Relaxed structures: Cmcm HfSi2(001) on Cmcm ZrSi2(001)

2 cells of HfSi2(001) on 2 of ZrSi2(001), with [100] along [100]; the film is strained by +1.8% and +0.9% in the plane and −0.7% along its normal. The learned potential PET-MAD placed the film on the substrate, for up to three pairs of terminations. DFT then relaxed up to 6 Å on each side of the interface, with the rest of the substrate held and the rest of the film rigid, and the same atoms of each slab alone.

The interface (14 Hf, 56 Si and 14 Zr atoms), relaxed in r2SCAN+rVV10:
84
Lattice="-7.3641 0 0 1.841 -7.4057 0 0 0 38.4" pbc="T T F"
Si -5.519 -0.525 7.245
Si -1.837 -0.525 7.245
Zr -5.522 -5.863 7.487
Zr -1.84 -5.863 7.487
Si -3.679 -3.786 7.555
Si 0.004 -3.786 7.555
Si -3.681 -6.678 9.242
Si 0.001 -6.678 9.242
Si -5.521 -3.703 9.2
Si -1.839 -3.703 9.2
Zr -3.681 -1.543 9.166
Zr 0.001 -1.543 9.166
Zr -5.523 -5.837 11.082
Zr -1.841 -5.837 11.082
Si -3.679 -3.694 11.099
Si 0.003 -3.694 11.099
Si -5.522 -0.804 11.058
Si -1.84 -0.804 11.058
Si -3.682 -6.635 12.894
Si 0 -6.635 12.894
Si -5.523 -3.702 12.894
Si -1.841 -3.702 12.894
Zr -3.682 -1.566 12.894
Zr 0 -1.566 12.894
Zr -5.523 -5.851 14.74
Zr -1.841 -5.851 14.74
Si -3.694 -3.701 14.724
Si -0.012 -3.701 14.724
Si -5.523 -0.758 14.73
Si -1.841 -0.758 14.73
Si -3.682 -6.647 16.57
Si 0 -6.647 16.57
Si -5.52 -3.7 16.553
Si -1.838 -3.7 16.553
Zr -3.683 -1.561 16.562
Zr -0.001 -1.561 16.562
Zr -5.524 -5.843 18.395
Zr -1.842 -5.843 18.395
Si -3.69 -3.696 18.389
Si -0.008 -3.696 18.389
Si -5.524 -0.777 18.399
Si -1.842 -0.777 18.399
Si -3.683 -6.641 20.217
Si -0.001 -6.641 20.217
Si -5.518 -3.692 20.21
Si -1.836 -3.692 20.21
Hf -3.684 -1.565 20.209
Hf -0.002 -1.565 20.209
Hf -5.525 -5.835 22.025
Hf -1.843 -5.835 22.025
Si -3.686 -3.706 22.023
Si -0.004 -3.706 22.023
Si -5.525 -0.783 22.02
Si -1.843 -0.783 22.02
Si -3.685 -6.633 23.831
Si -0.003 -6.633 23.831
Si -5.516 -3.699 23.833
Si -1.834 -3.699 23.833
Hf -3.684 -1.561 23.826
Hf -0.002 -1.561 23.826
Hf -5.526 -5.827 25.645
Hf -1.844 -5.827 25.645
Si -3.685 -3.704 25.645
Si -0.003 -3.704 25.645
Si -5.526 -0.778 25.644
Si -1.844 -0.778 25.644
Si -5.528 -3.703 27.422
Si -1.846 -3.703 27.422
Hf -3.685 -1.574 27.432
Hf -0.003 -1.574 27.432
Si -3.687 -6.575 27.454
Si -0.005 -6.575 27.454
Si -5.527 -0.723 29.234
Si -1.845 -0.723 29.234
Hf -5.527 -5.867 29.336
Hf -1.846 -5.867 29.336
Si -3.687 -3.715 29.288
Si -0.005 -3.715 29.288
Si -5.531 -3.621 30.94
Si -1.849 -3.621 30.94
Hf -3.686 -1.549 30.941
Hf -0.004 -1.549 30.941
Si -3.69 -6.9 31.236
Si -0.008 -6.9 31.236

The strained slab of Cmcm HfSi2(001) alone (14 Hf and 28 Si atoms), relaxed in r2SCAN+rVV10:
42
Lattice="-7.3641 0 0 1.841 -7.4057 0 0 0 25.6" pbc="T T F"
Si -3.665 -6.914 7.232
Si 0.017 -6.914 7.232
Si -5.517 -3.65 7.445
Si -1.835 -3.65 7.445
Hf -3.669 -1.528 7.484
Hf 0.013 -1.528 7.484
Hf -5.523 -5.897 9.102
Hf -1.841 -5.897 9.102
Si -3.676 -3.718 9.1
Si 0.006 -3.718 9.1
Si -5.516 -0.783 9.209
Si -1.834 -0.782 9.209
Si -3.68 -6.626 10.971
Si 0.002 -6.626 10.971
Si -5.52 -3.719 10.97
Si -1.838 -3.719 10.97
Hf -3.68 -1.569 11.007
Hf 0.002 -1.569 11.007
Hf -5.525 -5.834 12.801
Hf -1.843 -5.834 12.801
Si -3.684 -3.711 12.801
Si -0.002 -3.711 12.801
Si -5.525 -0.785 12.801
Si -1.843 -0.785 12.801
Si -3.685 -6.582 14.61
Si -0.003 -6.582 14.61
Si -5.527 -3.709 14.579
Si -1.845 -3.709 14.579
Hf -3.684 -1.581 14.588
Hf -0.002 -1.581 14.588
Si -3.686 -3.722 16.444
Si -0.004 -3.722 16.444
Si -5.526 -0.729 16.39
Si -1.844 -0.729 16.39
Hf -5.526 -5.874 16.492
Hf -1.844 -5.874 16.492
Si -5.53 -3.628 18.097
Si -1.848 -3.628 18.097
Hf -3.685 -1.556 18.097
Hf -0.003 -1.556 18.097
Si -3.689 -6.907 18.393
Si -0.007 -6.907 18.393
